Relaxed structures: amorphous SiO2/HfO2 with an oxide layer of 75% Ge and 25% Eu

Each slab has the added oxide between SiO2 below and HfO2 above. Learned potentials melted, quenched and relaxed it. DFT then relaxed only its middle, for up to 12 steps.

A slab (Eu2Ge6Hf24O111Si24), relaxed in r2SCAN:
167
Lattice="10.5 0 0 0 10.5 0 0 0 29" pbc="T T F"
O 7.008 1.477 5.264
O 7.602 4.289 5.297
O 7.91 9.407 5.349
O 3.692 1.853 5.464
O 8.846 6.849 5.522
O 3.615 4.779 5.565
O 2.352 7.379 5.64
O 5.194 10.15 5.668
O 0.074 8.82 5.872
Si 6.789 10.482 5.908
Si 7.038 2.917 6.034
O 2.514 9.981 5.966
Si 9.007 8.393 6.075
Si 3.836 0.393 6.218
Si 3.943 3.288 6.219
Si 7.943 5.652 6.169
Si 2.973 6.073 6.387
Si 1.629 8.667 6.36
O 6.534 6.389 6.481
O 5.534 3.272 6.574
O 1.665 5.462 7.138
O 8.116 2.613 7.2
O 2.869 3.189 7.448
O 4.109 6.675 7.393
O 8.678 5.124 7.533
O 6.96 10.434 7.529
O 8.649 8.45 7.673
O 3.984 0.674 7.823
O 0.127 3.354 7.752
Si 5.672 6.67 7.813
Si 1.584 4.051 7.916
Si 9.042 3.619 8.048
O 1.655 8.47 7.987
Si 7.398 9.168 8.449
O 6.181 8.06 8.508
O 5.913 5.393 8.781
Si 3.646 0.646 9.39
O 1.764 4.379 9.482
Si 1.613 8.813 9.542
O 8.858 3.386 9.64
O 2.307 10.283 9.701
O 8.012 9.618 9.858
O 3.295 2.107 10.037
O 0.073 8.736 9.976
O 4.972 0.168 10.22
Si 6.024 5.448 10.435
O 2.488 7.842 10.5
O 7.174 1.589 10.739
Si 9.303 9.294 10.805
Si 7.89 3.035 10.903
O 6.676 4.067 10.857
O 6.877 6.729 10.893
Ge 1.089 4.057 11.021
O 0.461 2.469 11.293
O 4.626 5.477 11.284
O 9.881 0.166 11.443
Si 5.876 0.89 11.384
Si 3.385 2.264 11.651
O 0.429 5.395 11.721
O 8.773 8.23 11.867
O 2.804 3.821 11.976
Si 2.955 7.984 12.048
O 4.914 2.05 12.08
Ge 0.675 1.003 12.245
O 4.5 8.377 12.154
O 8.652 3.104 12.328
Si 7.706 7.063 12.269
O 2.433 1.208 12.405
Si 3.681 5.192 12.551
O 6.325 10.396 12.563
O 2.728 6.498 12.749
O 8.439 5.786 12.817
O 2.151 9.149 12.824
O 6.722 7.663 13.432
Ge 5.627 8.996 13.36
Eu 10.402 6.039 13.752
O 0.404 0.307 13.877
Ge 8.05 3.47 13.939
O 6.484 4.157 13.943
O 0.166 8.113 13.907
O 4.093 4.728 14.011
Si 1.159 9.305 14.131
O 8.08 1.867 14.681
O 4.88 9.472 14.869
Si 5.242 4.065 15.009
O 9.18 4.302 14.988
O 7.687 9.77 15.132
O 4.986 2.546 15.418
O 8.666 6.825 15.442
O 2.016 9.367 15.521
Hf 9.493 0.859 15.784
O 0.438 2.137 15.933
Eu 6.272 0.896 15.956
O 0.52 5.733 15.995
Ge 8.46 8.461 15.964
O 10.029 9.354 16.019
O 5.483 4.997 16.294
Ge 9.334 5.36 16.44
Hf 3.863 8.921 16.594
O 2.518 7.504 17.22
O 8.22 1.154 17.292
O 5.248 7.662 17.28
O 2.313 3.943 17.537
Hf 0.933 9.088 17.461
O 5.043 10.344 17.546
O 8.075 8.623 17.688
Hf 0.816 2.516 17.807
O 10.031 4.094 17.754
O 8.251 5.789 17.779
Hf 1.54 5.895 17.79
O 0.12 0.457 17.874
O 2.639 9.955 18.013
Hf 6.058 5.636 18.084
O 0.093 7.371 18.109
Hf 6.1 8.87 18.733
O 6.885 3.937 18.797
Hf 8.912 0.444 19.207
O 2.169 1.973 19.225
Hf 8.888 7.436 19.335
Hf 3.668 0.564 19.419
Hf 8.693 4.07 19.367
O 4.618 5.309 19.373
O 6.865 7.105 19.371
O 7.116 10.351 19.435
Hf 3.222 3.881 19.455
O 1.871 5.324 19.617
O 9.71 2.295 19.683
O 4.624 2.242 19.843
O 9.825 9.224 19.817
O 4.599 9.314 19.936
O 9.639 5.719 19.97
O 3.391 0.496 21.524
O 8.64 0.479 21.523
O 3.391 3.99 21.517
O 8.64 3.98 21.518
O 3.39 7.499 21.52
O 8.64 7.483 21.521
O 0.67 0.49 21.719
O 5.92 0.487 21.716
O 0.67 3.987 21.719
O 5.92 3.987 21.713
O 0.668 7.492 21.72
O 5.92 7.49 21.715
Hf 4.804 2.238 22.002
Hf 10.056 2.237 22.005
Hf 4.808 5.739 21.999
Hf 10.058 5.736 22.004
Hf 4.803 9.24 22.006
Hf 10.054 9.239 22.008
Hf 2.14 0.492 23.11
Hf 7.389 0.482 23.108
Hf 2.145 3.99 23.105
Hf 7.393 3.982 23.103
Hf 2.142 7.493 23.107
Hf 7.391 7.483 23.106
O 0.995 2.242 23.535
O 3.438 2.245 23.479
O 6.244 2.236 23.53
O 8.685 2.231 23.476
O 1 5.742 23.53
O 3.441 5.742 23.471
O 6.247 5.736 23.527
O 8.69 5.727 23.476
O 0.993 9.244 23.536
O 3.436 9.244 23.481
O 6.242 9.235 23.534
O 8.685 9.228 23.482

A slab (Eu2Ge6Hf24O111Si24), relaxed in r2SCAN:
167
Lattice="10.5 0 0 0 10.5 0 0 0 29" pbc="T T F"
O 0.666 5.363 5.149
O 9.705 2.914 5.231
O 2.442 7.147 5.518
O 4.953 0.424 5.589
O 10.183 0.298 5.658
O 7.594 1.298 5.669
O 0.193 8.203 5.755
O 2.316 9.972 5.755
Si 9.18 1.547 6.007
Si 10.303 4.247 5.964
O 4.221 5.457 5.997
Si 0.956 6.766 5.972
O 5.508 2.968 6.124
O 4.506 8.368 6.217
Si 0.749 9.684 6.221
Si 6.073 1.426 6.271
O 6.653 5.391 6.262
Si 3.874 9.891 6.292
O 9.153 5.271 6.423
Si 3.725 6.947 6.454
Si 5.353 4.503 6.641
O 0.578 3.699 7.285
Si 7.882 5.614 7.268
O 9.308 1.839 7.606
O 0.909 6.389 7.571
O 6.154 0.969 7.837
O 7.91 7.113 7.918
O 0.769 9.697 7.854
O 3.804 10.355 7.856
O 3.369 6.848 8.051
O 5.13 4.514 8.262
Si 10.492 2.656 8.381
O 7.689 4.542 8.489
Si 4.909 0.551 8.806
O 1.204 1.643 8.759
Si 2.011 6.292 8.757
Si 0.833 0.096 9.249
O 2.285 4.748 9.202
Si 6.318 4.762 9.335
O 4.47 1.924 9.499
Si 7.596 7.336 9.511
O 10.069 3.603 9.634
O 6.426 6.263 9.898
O 1.507 7.137 9.994
O 9.037 7.101 10.148
O 5.071 10.097 10.149
O 7.066 8.706 10.168
O 10.07 0.489 10.257
O 1.698 9.688 10.305
O 6.106 3.743 10.535
Si 4.929 2.679 10.831
Si 2.658 4.536 10.756
O 3.593 5.818 11.07
Si 1.473 8.286 11.122
Si 10.235 4.019 11.206
Si 5.859 9.102 11.19
O 3.539 3.316 11.309
O 1.283 4.369 11.543
Si 9.354 6.953 11.732
Si 9.959 1.081 11.786
O 9.513 5.322 11.808
O 5.109 7.782 11.813
O 9.703 2.679 11.923
O 0.109 7.995 11.935
O 5.576 1.926 12.117
Si 3.81 6.905 12.229
O 2.637 8.023 12.214
O 8.651 0.369 12.378
O 6.257 9.818 12.615
O 0.811 0.797 12.674
O 8.222 7.407 12.746
Ge 7.361 0.314 13.504
Ge 5.735 2.928 13.573
O 6.633 4.406 13.63
O 3.691 5.96 13.624
O 1.52 3.294 14.031
Ge 1 1.613 14.244
O 4.108 3.009 14.165
O 6.787 1.765 14.43
Ge 2.93 4.279 14.39
Eu 8.228 7.977 14.787
O 9.883 1.776 14.861
O 7.991 10.208 15.02
O 2.124 0.675 15.209
O 4.534 9.147 15.245
Ge 6.941 4.905 15.339
O 6.615 6.636 15.325
O 10.224 7.484 15.306
O 8.449 4.101 15.866
O 2.619 5.06 15.874
Eu 4.265 6.886 15.86
Ge 3.175 9.966 15.95
Hf 8.408 1.737 16.138
O 2.163 8.43 16.069
O 5.49 4.393 16.159
Si 0.738 7.744 16.491
O 3.892 0.263 17.39
O 9.778 1.061 17.427
O 0.972 6.419 17.433
O 7.268 0.433 17.646
O 7.44 2.913 17.741
O 4.332 8.149 17.726
O 0.024 8.663 17.683
O 0.284 3.608 17.83
O 7.381 8.447 17.812
O 7.208 5.56 17.895
O 3.87 5.722 17.885
O 3.715 3.18 17.965
Hf 8.914 4.427 18.045
Hf 2.127 4.571 18.034
Hf 5.574 9.678 18.096
Hf 5.454 4.478 18.232
Hf 8.942 9.824 18.289
O 1.746 0.775 19.098
Hf 3.489 1.67 19.24
O 9.256 6.045 19.201
Hf 0.215 1.974 19.262
Hf 7.334 7.046 19.33
O 5.386 0.723 19.403
Hf 7.19 1.782 19.402
Hf 3.794 7.134 19.389
Hf 0.477 7.28 19.362
O 2.023 5.874 19.59
O 8.975 0.685 19.749
O 8.948 3.285 19.748
O 5.561 6.01 19.659
O 1.963 3.204 19.771
O 5.729 3.24 19.804
O 2.117 8.407 19.798
O 9.081 8.479 19.828
O 5.636 8.562 19.813
O 0.31 7.327 21.438
O 3.804 7.326 21.449
O 7.303 7.328 21.442
O 0.301 2.077 21.457
O 3.804 2.074 21.452
O 7.303 2.078 21.451
O 0.309 4.602 21.641
O 3.807 4.602 21.642
O 7.307 4.605 21.64
O 0.307 9.857 21.635
O 3.808 9.853 21.648
O 7.305 9.855 21.642
Hf 2.057 3.486 21.935
Hf 5.557 3.488 21.931
Hf 9.056 3.49 21.936
Hf 2.056 8.739 21.927
Hf 5.557 8.74 21.933
Hf 9.056 8.743 21.921
Hf 0.306 0.822 23.037
Hf 3.807 0.825 23.037
Hf 7.307 0.827 23.035
Hf 0.309 6.079 23.025
Hf 3.808 6.073 23.032
Hf 7.308 6.078 23.027
O 2.056 2.119 23.411
O 5.554 2.119 23.406
O 9.05 2.122 23.413
O 2.051 7.371 23.402
O 5.56 7.368 23.405
O 9.058 7.373 23.392
O 2.059 4.928 23.457
O 5.558 4.927 23.455
O 9.058 4.933 23.455
O 2.053 10.176 23.456
O 5.559 10.177 23.463
O 9.059 10.178 23.453

A slab (Eu2Ge6Hf24O111Si24), relaxed in r2SCAN:
167
Lattice="10.5 0 0 0 10.5 0 0 0 30" pbc="T T F"
O 6.724 8.22 5.447
O 9.567 7.525 5.468
O 1.742 6.793 5.924
O 4.538 7.1 5.968
Si 8.147 7.855 6.236
Si 0.199 6.823 6.447
Si 5.357 8.448 6.385
O 7.968 3.675 6.617
O 10.166 5.298 6.696
Si 3.17 6.574 6.696
O 4.016 9.436 6.727
O 6.979 1.038 6.909
O 5.403 3.307 6.897
O 3.407 5.007 6.948
O 8.493 9.266 7.018
O 7.877 6.436 7.081
Si 6.842 2.643 7.245
Si 8.683 5.002 7.302
O 6.141 8.973 7.742
Si 7.304 10.127 7.73
O 0.11 7.643 7.848
Si 4.506 4.257 7.864
O 3.148 7.397 8.101
Si 3.329 9.028 8.176
O 1.824 9.548 8.425
O 5.345 5.358 8.777
O 6.963 2.756 8.855
O 3.683 3.305 8.875
O 8.854 4.557 8.876
Si 0.592 8.653 9.012
O 7.638 0.006 9.257
O 9.391 1.949 9.502
O 4.172 9.455 9.492
O 10.077 9.801 9.496
Si 8.269 3.255 9.663
Si 9.024 0.422 9.935
Si 5.594 5.845 10.267
O 0.972 7.755 10.287
O 6.959 5.984 10.915
O 0.784 5.097 11.003
Si 4.384 10.021 10.968
O 4.259 6.315 11.061
O 8.295 3.453 11.23
O 5.929 10.397 11.233
O 3.549 0.858 11.313
Si 0.777 6.624 11.421
O 8.618 0.388 11.545
Eu 10.43 3.328 11.723
O 7.62 8.524 11.929
O 3.948 8.809 11.968
Si 7.27 10.098 12.045
O 9.85 6.906 12.208
Si 3.612 7.255 12.218
O 2.045 6.942 12.421
Si 3.147 1.672 12.645
O 1.755 2.408 12.555
Si 8.511 7.529 12.807
O 4.341 2.643 13.245
O 7.48 6.473 13.57
O 6.925 10.486 13.602
O 4.293 6.941 13.684
O 3.126 0.5 13.826
O 6.719 3.39 13.982
O 9.553 3.627 14.034
O 9.031 8.465 14.073
O 1.362 9.104 14.389
Si 5.257 2.89 14.522
Si 1.927 0.081 14.787
O 0.752 1.17 14.849
Si 8.101 3.549 14.774
Ge 10.43 8.4 15.074
Ge 6.062 10.329 15.079
Ge 7.086 6.452 15.246
Si 4.286 7.448 15.194
O 4.962 8.941 15.363
O 5.507 1.52 15.469
O 1.693 4.343 15.496
Hf 0.311 2.943 15.564
O 4.713 3.966 15.6
O 0.187 6.778 15.743
O 8.319 2.365 15.85
O 7.893 4.927 15.752
O 5.42 6.425 15.95
O 2.913 7.157 15.994
O 2.561 0.009 16.323
O 9.947 9.434 16.429
O 7.163 10.297 16.424
Ge 1.998 5.711 16.565
O 7.84 7.321 16.556
O 10.028 4.107 17.006
Ge 4.923 4.732 17.224
Hf 9.387 6.01 17.15
Hf 7.035 1.721 17.337
O 0.565 1.917 17.444
Ge 1.573 0.515 17.637
O 3.255 5.027 17.669
O 5.75 3.257 17.98
Si 9.899 9.169 18.012
O 0.984 5.979 18.059
Eu 6.967 8.828 18.329
O 0.983 9.377 18.369
O 5.949 0.493 18.473
O 9.342 7.718 18.463
O 8.479 2.304 18.644
O 5.518 5.632 18.721
O 8.869 10.196 18.722
O 8.849 5.199 18.914
Hf 10.15 3.514 18.987
O 2.424 0.712 19.113
O 1.706 3.611 19.468
O 5.195 8.683 19.55
Hf 1.897 5.682 20.017
Hf 5.545 3.62 20.098
O 3.097 7.309 20.075
O 7.275 7.353 20.186
Hf 5.266 0.328 20.312
Hf 8.572 1.028 20.315
Hf 5.252 6.823 20.32
Hf 1.774 8.934 20.305
O 10.388 2.046 20.392
Hf 9.081 6.54 20.38
O 0.525 7.318 20.403
O 6.733 2.057 20.479
O 4.076 2.174 20.465
Hf 2.051 1.992 20.557
O 3.799 4.9 20.767
O 10.49 4.875 20.759
O 7.134 10.101 20.837
O 6.859 4.842 20.882
O 0.186 9.987 20.883
O 3.452 9.992 20.93
O 1.823 0.875 22.434
O 5.334 0.876 22.431
O 8.828 0.882 22.431
O 1.831 6.124 22.426
O 5.326 6.127 22.429
O 8.826 6.13 22.426
O 1.828 3.595 22.622
O 5.327 3.597 22.619
O 8.827 3.602 22.626
O 1.826 8.847 22.623
O 5.327 8.849 22.628
O 8.826 8.852 22.622
Hf 0.079 4.714 22.909
Hf 3.577 4.713 22.909
Hf 7.076 4.716 22.909
Hf 0.076 9.967 22.915
Hf 3.576 9.961 22.914
Hf 7.077 9.967 22.916
Hf 1.826 2.128 24.017
Hf 5.328 2.13 24.013
Hf 8.827 2.129 24.018
Hf 1.826 7.375 24.012
Hf 5.326 7.376 24.015
Hf 8.826 7.38 24.011
O 0.074 0.834 24.392
O 3.579 0.833 24.384
O 7.081 0.835 24.391
O 0.078 3.277 24.441
O 3.578 3.275 24.439
O 7.075 3.278 24.438
O 0.079 6.083 24.38
O 3.577 6.081 24.384
O 7.076 6.084 24.383
O 0.075 8.524 24.439
O 3.573 8.523 24.442
O 7.077 8.525 24.441

A slab (Eu2Ge6Hf24O111Si24), relaxed in r2SCAN:
167
Lattice="10.5 0 0 0 10.5 0 0 0 29" pbc="T T F"
O 8.241 4.316 5.187
O 5.349 4.508 5.319
O 0.232 5.026 5.306
O 10.277 2.437 5.708
O 2.716 5.594 5.72
O 0.695 7.567 5.776
Si 9.689 3.949 5.892
Si 6.854 4.629 6.001
O 0.072 10.287 5.955
O 8.18 1.117 6.148
Si 1.188 6.043 6.123
O 2.595 9.152 6.135
Si 3.985 4.705 6.245
O 5.634 1.477 6.368
Si 0.996 9.025 6.443
Si 9.772 1.103 6.506
O 3.477 3.138 6.483
O 6.851 6.189 6.511
O 5.046 8.304 6.948
Si 7.044 1.832 7.063
Si 4.295 1.884 7.18
O 6.988 3.467 7.153
Si 3.743 9.258 7.284
O 3.729 0.395 7.498
O 9.613 4.097 7.519
O 4.532 5.652 7.495
Si 5.669 6.847 7.45
O 0.929 5.877 7.734
O 0.747 9.041 8.054
O 9.845 1.242 8.158
O 7.288 1.22 8.559
O 4.702 2.615 8.565
Si 10.188 5.199 8.558
O 3.22 8.6 8.677
O 8.946 6.193 8.842
O 6.398 7.083 8.875
Si 8.725 1.146 9.336
Si 1.731 8.889 9.336
O 0.38 4.402 9.747
Si 7.712 6.735 9.762
Si 4.241 2.704 10.114
O 3.041 3.819 10.087
O 1.595 10.279 10.193
O 8.879 10.33 10.213
O 1.353 7.605 10.256
O 8.982 2.348 10.406
O 7.949 8.06 10.585
Si 1.595 4.056 10.72
O 3.468 1.422 10.762
O 7.576 5.546 10.851
O 5.52 3.008 11.061
Si 2.067 0.843 11.324
O 1.023 2.53 11.319
Si 8.182 9.438 11.388
O 1.665 5.284 11.735
Si 1.786 6.913 11.666
Si 9.806 2.643 11.756
O 3.377 7.218 11.846
O 6.911 10.119 12.072
O 9.541 4.179 12.154
Si 8.261 5.195 12.281
O 9.319 9.075 12.484
Si 5.663 3.599 12.584
O 4.427 4.641 12.646
O 1.893 0.401 12.796
O 0.823 7.438 12.82
O 7.073 4.3 12.934
O 9.581 1.622 12.96
O 8.793 6.524 13.049
Ge 4.267 6.31 13.05
O 5.835 7.043 13.33
Si 9.823 7.807 13.339
O 5.449 2.415 13.689
Eu 6.035 10.456 14.04
O 3.331 6.419 14.502
O 4.029 9.386 14.517
Ge 9.313 1.629 14.727
O 10.008 8.269 14.867
O 7.308 8.654 14.892
O 8.195 0.305 15.043
Ge 6.498 7.124 14.964
Eu 2.096 0.178 15.064
O 3.28 1.969 15.088
O 8.489 3.084 15.103
Si 4.732 2.583 15.267
Ge 3.547 7.919 15.392
O 10.095 5.514 15.485
O 7.192 5.715 15.58
O 0.237 1.375 15.66
O 4.954 4.082 15.82
O 5.648 1.398 15.986
O 1.967 8.238 15.993
O 5.205 7.636 16.1
Hf 8.581 4.565 16.345
Ge 8.307 9.426 16.302
Hf 0.179 7.096 16.467
O 8.847 7.909 17.116
O 1.81 0.055 17.376
O 1.573 5.859 17.449
O 6.856 9.71 17.43
O 9.314 10.422 17.519
O 1.611 3.036 17.725
O 9.682 3.217 17.794
O 7.095 3.735 17.836
Hf 5.226 4.668 17.756
Hf 0.371 1.294 17.904
O 9.657 5.775 17.907
O 4.09 6.414 17.857
O 4.306 9.754 17.853
Hf 5.394 0.951 17.98
O 4.427 2.752 17.955
Ge 0.593 4.512 18.146
O 6.59 6.213 18.294
Hf 5.445 8.003 18.26
O 1.67 8.172 19.042
O 6.954 1.194 19.186
Hf 2.678 9.889 19.172
Hf 2.898 2.83 19.331
Hf 8.216 2.891 19.297
Hf 2.644 6.469 19.258
Hf 8.306 6.652 19.28
Hf 8.196 9.914 19.252
O 1.593 1.178 19.551
O 6.919 8.343 19.559
O 4.13 1.08 19.721
O 9.449 1.239 19.671
O 4.147 4.603 19.659
O 1.463 4.663 19.695
O 4.11 8.116 19.783
O 9.407 8.287 19.78
O 8.88 4.706 19.887
O 2.923 2.946 21.391
O 8.173 2.94 21.392
O 2.922 6.441 21.391
O 8.172 6.444 21.391
O 2.921 9.94 21.39
O 8.171 9.943 21.392
O 0.202 2.941 21.587
O 5.451 2.941 21.589
O 0.2 6.437 21.588
O 5.451 6.443 21.586
O 0.198 9.94 21.588
O 5.452 9.942 21.588
Hf 4.339 1.191 21.872
Hf 9.587 1.191 21.874
Hf 4.337 4.692 21.874
Hf 9.587 4.689 21.875
Hf 4.337 8.193 21.873
Hf 9.586 8.188 21.873
Hf 1.675 2.941 22.977
Hf 6.925 2.941 22.978
Hf 1.674 6.438 22.978
Hf 6.923 6.442 22.977
Hf 1.673 9.939 22.975
Hf 6.925 9.941 22.979
O 2.971 1.193 23.343
O 8.222 1.194 23.349
O 2.971 4.694 23.35
O 8.219 4.692 23.346
O 2.972 8.191 23.348
O 8.222 8.191 23.35
O 0.53 1.191 23.401
O 5.779 1.191 23.403
O 0.528 4.689 23.404
O 5.778 4.693 23.401
O 0.53 8.189 23.398
O 5.78 8.194 23.4

A slab (Eu2Ge6Hf24O111Si24), relaxed in r2SCAN:
167
Lattice="10.5 0 0 0 10.5 0 0 0 29" pbc="T T F"
O 6.974 1.133 5.096
O 1.548 0.157 5.32
O 4.211 0.313 5.276
O 9.504 0.503 5.286
O 8.792 3.213 5.285
Si 8.408 1.641 5.684
O 10.424 8.464 5.814
Si 5.689 0.572 5.946
O 9.564 5.928 5.934
Si 2.854 0.858 5.992
Si 0.152 10.073 5.979
O 3.076 2.492 6.067
Si 8.686 4.574 6.231
O 7.142 5.053 6.212
O 6.045 9.573 6.441
Si 9.586 7.378 6.711
O 4.683 4.481 6.829
O 8.088 7.968 6.81
O 5.433 1.809 6.983
Si 4.251 2.934 7.129
O 8.391 1.663 7.319
Si 5.97 5.375 7.276
O 5.741 6.997 7.355
Si 6.633 8.383 7.353
O 2.651 0.529 7.602
O 0.215 10.229 7.615
O 0.504 2.255 7.657
O 9.149 4.119 7.725
Si 9.465 2.589 8.121
Si 1.196 0.878 8.236
O 10.138 7.206 8.244
O 3.826 2.789 8.668
O 6.43 4.784 8.712
O 6.766 9.087 8.796
O 9.249 2.368 9.71
Si 10.165 6.473 9.695
O 0.941 1.041 9.832
O 8.813 5.612 9.847
O 4.552 8.247 9.946
Si 7.227 5.453 10.022
O 0.89 5.45 10.097
Si 6.165 8.445 10.14
Si 3.915 2.599 10.261
O 6.736 6.96 10.366
O 5.48 2.533 10.67
O 10.15 7.785 10.67
O 3.34 1.161 10.823
Si 10.418 1.947 10.762
O 3.109 3.888 10.857
O 2.129 7.465 11.013
O 0.672 3.224 11.338
Si 1.623 4.528 11.272
O 7.004 4.517 11.31
Ge 3.758 7.705 11.392
O 6.352 9.488 11.377
Si 0.847 8.264 11.637
O 1.405 9.793 11.555
Si 2.661 0.213 11.942
Si 6.373 3.149 11.868
O 9.844 1.24 12.095
O 3.852 9.488 12.284
O 4.486 6.563 12.38
O 7.502 2.164 12.473
O 1.868 5.152 12.731
Si 5.51 9.709 12.746
O 5.36 3.421 13.1
O 0.48 7.883 13.124
O 2.24 1.121 13.18
Si 8.755 1.511 13.286
O 5.497 0.605 13.472
O 5.859 8.483 13.679
Eu 3.843 5.044 13.804
O 8.43 10.471 13.809
O 9.05 2.372 14.617
Hf 5.315 2.138 14.736
Ge 2.037 1.852 14.768
O 3.523 2.786 14.85
O 6.132 6.026 15.032
Eu 0.589 7.12 15.044
O 0.979 3.158 15.068
Ge 6.223 7.732 15.192
Si 8.72 9.772 15.242
O 2.996 6.34 15.451
O 7.845 8.401 15.478
O 10.271 9.392 15.511
O 5.902 3.663 15.667
O 8.544 4.944 15.847
O 2.19 0.578 15.898
O 2.128 8.555 15.932
Hf 9.89 3.558 16.156
O 4.835 8.262 16.181
O 8.15 0.383 16.338
Ge 6.883 4.902 16.422
Si 3.383 7.598 16.384
O 5.265 0.821 16.55
O 0.537 5.367 16.61
Ge 1.168 9.878 16.817
Ge 6.746 0.132 17.27
O 0.149 0.622 17.565
O 6.55 6.213 17.599
O 7.022 3.599 17.805
O 0.379 8.276 17.802
O 3.065 7.257 17.996
O 6.598 9.054 18.011
O 3.191 2.578 18.141
O 2.758 9.982 18.14
O 9.908 3.188 18.165
Hf 1.144 6.284 18.234
Hf 4.163 0.927 18.38
O 6.473 1.01 18.817
O 9.904 6.207 19.179
Hf 10.235 1.072 19.404
O 1.56 4.771 19.459
Hf 6.417 6.206 19.503
Hf 6.645 3.077 19.577
O 5.039 4.663 19.633
Hf 3.224 3.683 19.736
Hf 9.985 8.442 19.651
Hf 3.087 8.658 19.659
O 8.682 10.095 19.655
Hf 9.809 4.252 19.82
Hf 6.707 9.552 19.921
O 0.79 9.963 19.917
O 4.628 10.024 19.862
O 7.839 4.817 19.999
O 7.892 7.676 20.138
O 4.691 2.175 20.174
O 1.128 2.288 20.248
O 8.492 2.296 20.212
O 1.408 7.488 20.187
O 4.876 7.478 20.172
O 2.995 3.473 21.825
O 6.506 3.471 21.828
O 10.003 3.473 21.828
O 2.999 8.72 21.82
O 6.507 8.72 21.822
O 10.001 8.721 21.821
O 2.997 0.944 22.02
O 6.503 0.943 22.017
O 9.999 0.945 22.023
O 3.001 6.193 22.021
O 6.499 6.191 22.017
O 9.998 6.192 22.021
Hf 1.249 2.06 22.312
Hf 4.75 2.057 22.304
Hf 8.251 2.061 22.31
Hf 1.249 7.307 22.303
Hf 4.751 7.307 22.305
Hf 8.25 7.309 22.303
Hf 2.998 4.721 23.412
Hf 6.5 4.723 23.411
Hf 9.999 4.722 23.414
Hf 2.998 9.968 23.407
Hf 6.502 9.972 23.407
Hf 9.999 9.969 23.408
O 1.248 0.615 23.838
O 4.75 0.617 23.83
O 8.249 0.619 23.837
O 1.251 3.425 23.788
O 4.747 3.426 23.776
O 8.255 3.427 23.787
O 1.248 5.869 23.835
O 4.751 5.869 23.838
O 8.246 5.87 23.835
O 1.252 8.672 23.777
O 4.751 8.675 23.776
O 8.253 8.675 23.778
